Relaxed structures: Fm-3m Th(111) on P-3m1 HfTe2(0001)

9 cells of Th(111) on 7 of HfTe2(0001), with [1-10] along [5-4-10]; the film is strained by −1.6% and −1.6% in the plane and +1.0% along its normal. The learned potential PET-MAD placed the film on the substrate, for up to three pairs of terminations. DFT then relaxed up to 6 Å on each side of the interface, with the rest of the substrate held and the rest of the film rigid, and the same atoms of each slab alone.

The interface (Hf14Te28Th36), relaxed in r2SCAN+rVV10:
78
Lattice="-1.982 10.2989 0 -7.9281 -6.8659 0 0 0 34.56" pbc="T T F"
Te -7.931 -2.292 6.5
Te -3.967 -2.292 6.5
Te -5.949 1.141 6.5
Te -1.985 1.141 6.5
Te -7.931 4.574 6.5
Te -3.967 4.574 6.5
Te -1.985 8.007 6.5
Hf -5.95 -3.442 8.255
Hf -7.932 -0.009 8.255
Hf -3.968 -0.009 8.255
Hf -5.95 3.424 8.255
Hf -1.986 3.424 8.255
Hf -3.968 6.857 8.255
Hf -1.986 10.29 8.255
Te -7.932 -4.578 10.002
Te -5.95 -1.145 10.002
Te -1.986 -1.145 10.002
Te -7.932 2.288 10.002
Te -3.968 2.288 10.002
Te -5.95 5.721 10.002
Te -1.986 5.721 10.002
Te -7.899 -2.309 13.22
Te -1.992 1.149 13.245
Te -5.964 1.202 13.239
Te -2.023 7.989 13.225
Te -3.97 -2.25 13.289
Te -7.959 4.569 13.279
Te -3.952 4.574 13.282
Hf -7.934 -0.005 14.902
Hf -5.927 -3.437 14.978
Hf -4.002 0.094 14.969
Hf -1.92 3.434 14.958
Hf -5.953 3.484 14.996
Hf -3.984 6.867 14.984
Hf -2.038 10.242 14.959
Te -5.954 -1.071 16.737
Te -7.994 2.264 16.737
Te -1.937 5.692 16.744
Te -7.889 -4.651 16.783
Te -2.068 -1.129 16.799
Te -3.924 2.379 16.796
Te -5.955 5.755 16.819
Th -0.478 -0.277 19.489
Th -3.888 0.639 19.485
Th -1.457 3.202 19.455
Th -4.747 4.229 19.53
Th -5.942 -4.769 19.568
Th -3.139 -2.714 19.59
Th -6.561 -1.543 19.833
Th -7.16 1.965 19.808
Th -1.976 6.513 19.835
Th -7.906 -5.224 22.47
Th -2.549 -0.689 22.535
Th -3.31 2.734 22.458
Th -5.18 -2.98 22.606
Th -8.546 -1.867 22.625
Th -5.883 0.447 22.62
Th -9.202 1.61 22.612
Th -6.605 3.921 22.578
Th -3.905 6.138 22.617
Th -7.194 -3.331 25.445
Th -4.551 -1.043 25.445
Th -7.854 0.102 25.445
Th -1.908 1.246 25.445
Th -5.212 2.39 25.445
Th -8.515 3.534 25.445
Th -2.569 4.679 25.445
Th -5.872 5.823 25.445
Th -3.23 8.112 25.445
Th -5.865 -4.826 28.203
Th -3.223 -2.537 28.203
Th -6.526 -1.393 28.203
Th -0.58 -0.249 28.203
Th -3.883 0.896 28.203
Th -7.187 2.04 28.203
Th -1.241 3.184 28.203
Th -4.544 4.329 28.203
Th -1.901 6.617 28.203

The strained slab of Fm-3m Th(111) alone (Th36), relaxed in r2SCAN+rVV10:
36
Lattice="-1.982 10.2989 0 -7.9281 -6.8659 0 0 0 21.6" pbc="T T F"
Th -5.936 -4.934 6.494
Th -3.295 -2.643 6.494
Th -6.596 -1.501 6.495
Th -0.648 -0.357 6.494
Th -3.95 0.787 6.493
Th -7.26 1.934 6.492
Th -1.317 3.077 6.494
Th -4.616 4.219 6.495
Th -1.969 6.509 6.493
Th -7.899 -5.37 9.353
Th -5.254 -3.083 9.353
Th -8.557 -1.939 9.352
Th -2.612 -0.794 9.353
Th -5.916 0.351 9.35
Th -9.22 1.494 9.353
Th -3.275 2.639 9.355
Th -6.579 3.784 9.353
Th -3.933 6.071 9.35
Th -7.236 -3.448 12.209
Th -4.593 -1.159 12.209
Th -7.897 -0.015 12.209
Th -1.951 1.129 12.209
Th -5.254 2.274 12.209
Th -8.557 3.418 12.209
Th -2.611 4.562 12.209
Th -5.915 5.707 12.209
Th -3.272 7.995 12.209
Th -5.908 -4.942 14.967
Th -3.265 -2.654 14.967
Th -6.569 -1.51 14.967
Th -0.623 -0.365 14.967
Th -3.926 0.779 14.967
Th -7.229 1.924 14.967
Th -1.283 3.068 14.967
Th -4.587 4.212 14.967
Th -1.944 6.501 14.967
